Relaxed structures: Si/Si0.0625Ge0.84375Sn0.09375 on Si0.59Ge0.41(001)

Each layer is strained to the substrate's lattice, and an alloy is one quasirandom cell.

A superlattice of the two layers (Ge42Si51Sn3), relaxed in r2SCAN:
96
Lattice="7.8079 0 0 0 7.8079 0 0 0 33.7177" pbc="T T T"
Si 7.806 0.038 0.642
Si 3.905 0.014 0.663
Si 3.904 3.891 0.668
Si 7.807 3.866 0.653
Si 1.948 0.013 1.994
Si 5.86 0.014 1.997
Si 1.949 3.89 2.001
Si 5.859 3.89 2.002
Si 1.946 5.857 3.331
Si 5.862 5.857 3.332
Si 1.952 1.951 3.357
Si 5.855 1.951 3.358
Si 0 1.951 4.699
Si 3.903 1.951 4.699
Si 0 5.856 4.687
Si 3.904 5.856 4.676
Si 0 3.906 6.038
Si 3.904 3.908 6.034
Si 0 7.805 6.038
Si 3.904 7.803 6.033
Si 1.953 3.906 7.382
Si 5.855 3.906 7.382
Si 1.953 7.805 7.381
Si 5.854 7.805 7.381
Si 1.953 1.95 8.725
Si 5.854 1.95 8.726
Si 1.953 5.856 8.728
Si 5.855 5.856 8.728
Si 0 1.949 10.071
Si 3.904 1.95 10.074
Si 0 5.857 10.07
Si 3.904 5.856 10.074
Si 0 3.905 11.411
Si 3.904 3.904 11.418
Si 0.001 7.805 11.421
Si 3.903 7.806 11.422
Si 1.948 3.905 12.759
Si 5.86 3.905 12.758
Si 1.952 7.804 12.77
Si 5.856 7.803 12.768
Si 1.948 1.956 14.104
Si 5.86 1.955 14.102
Si 1.95 5.848 14.118
Si 5.858 5.849 14.116
Si 3.905 1.964 15.431
Si 7.807 1.952 15.45
Si 3.905 5.84 15.457
Si 7.807 5.851 15.464
Ge 0 0.005 16.846
Ge 3.904 0.012 16.802
Ge 3.908 3.887 16.861
Ge 7.805 3.893 16.855
Ge 1.977 0.013 18.267
Ge 5.831 0.013 18.267
Ge 1.949 3.883 18.309
Ge 5.86 3.883 18.324
Ge 1.975 5.872 19.699
Ge 5.834 5.879 19.709
Ge 1.946 1.927 19.769
Ge 5.863 1.919 19.779
Ge 0.005 5.947 21.09
Si 0.006 1.85 21.154
Ge 3.9 1.944 21.248
Ge 3.899 5.859 21.182
Sn 7.806 3.907 22.627
Ge 0.031 7.797 22.643
Ge 3.902 3.936 22.667
Ge 3.876 7.772 22.677
Si 1.95 7.765 24.092
Ge 5.862 7.766 24.093
Ge 2.029 3.952 24.186
Ge 5.776 3.957 24.187
Ge 1.972 1.9 25.445
Ge 5.835 1.935 25.476
Ge 1.966 5.911 25.646
Ge 5.842 5.886 25.674
Sn 3.894 1.919 27.125
Sn 0.008 1.951 27.082
Ge 0.007 5.869 27.118
Ge 3.898 5.893 27.154
Ge 0.009 3.99 28.646
Ge 3.895 3.985 28.653
Ge 0.001 7.733 28.662
Ge 3.903 7.731 28.72
Ge 1.948 3.939 30.106
Ge 5.86 3.936 30.089
Ge 1.935 7.778 30.128
Ge 5.872 7.777 30.126
Ge 1.921 1.959 31.537
Ge 5.886 1.961 31.531
Ge 5.86 5.847 31.582
Ge 1.947 5.852 31.59
Ge 3.905 1.956 32.967
Si 7.806 1.959 32.972
Ge 7.806 5.85 33.027
Ge 3.906 5.854 33.02
